Relaxed crystal structures

CuZn2InS4 (I-42m), relaxed in r2SCAN:
{"group": "I-42m", "cell": {"a": 5.452, "c": 10.952}, "sites": [["Cu", "2a", 0, 0, 0], ["Zn", "4d", 0, 0.5, 0.25], ["In", "2b", 0, 0, 0.5], ["S", "8i", 0.2362, 0.2362, 0.1285]]}

Cu2CdGeSeS3 (Cm), relaxed in r2SCAN:
{"group": "Cm", "cell": {"a": 7.869, "b": 7.856, "c": 6.581, "beta": 126.14}, "sites": [["Cu", "4b", 0, 0.2356, 0], ["Cd", "2a", 0.4915, 0, 0.478], ["Ge", "2a", 0.984, 0, 0.4829], ["Se", "2a", 0.3574, 0, 0.7619], ["S", "2a", 0.8916, 0, 0.7493], ["S", "4b", 0.356, 0.2739, 0.2183]]}

Cu2CdSiSeS3 (Cm), relaxed in r2SCAN:
{"group": "Cm", "cell": {"a": 7.816, "b": 7.801, "c": 6.472, "beta": 126.47}, "sites": [["Cu", "4b", 0, 0.2355, 0], ["Cd", "2a", 0.4905, 0, 0.4784], ["Si", "2a", 0.9813, 0, 0.4807], ["Se", "2a", 0.3444, 0, 0.754], ["S", "2a", 0.8942, 0, 0.7391], ["S", "4b", 0.3596, 0.2823, 0.2268]]}

CuHg2InS4 (Pmn21), relaxed in r2SCAN:
{"group": "Pmn2_1", "cell": {"a": 8.011, "b": 7.053, "c": 6.644}, "sites": [["Cu", "2a", 0, 0.1615, 0], ["Hg", "4b", 0.249, 0.3327, 0.4947], ["In", "2a", 0, 0.8381, 0.4982], ["S", "2a", 0, 0.158, 0.6542], ["S", "2a", 0, 0.8599, 0.1243], ["S", "4b", 0.2357, 0.3196, 0.1075]]}

CuHg2InS4 (I-4), relaxed in r2SCAN:
{"group": "I-4", "cell": {"a": 5.754, "c": 11.326}, "sites": [["Cu", "2a", 0, 0, 0], ["Hg", "2b", 0, 0, 0.5], ["Hg", "2c", 0, 0.5, 0.25], ["In", "2d", 0, 0.5, 0.75], ["S", "8g", 0.2355, 0.2224, 0.1177]]}

Cu2CdSiSeS3 (Pmn21), relaxed in r2SCAN:
{"group": "Pmn2_1", "cell": {"a": 7.711, "b": 6.48, "c": 6.354}, "sites": [["Cu", "4b", 0.2644, 0.3318, 0.005], ["Cd", "2a", 0, 0.8351, 0.995], ["Si", "2a", 0, 0.177, 0.48], ["Se", "2a", 0, 0.2097, 0.8381], ["S", "2a", 0, 0.8562, 0.396], ["S", "4b", 0.222, 0.3404, 0.361]]}
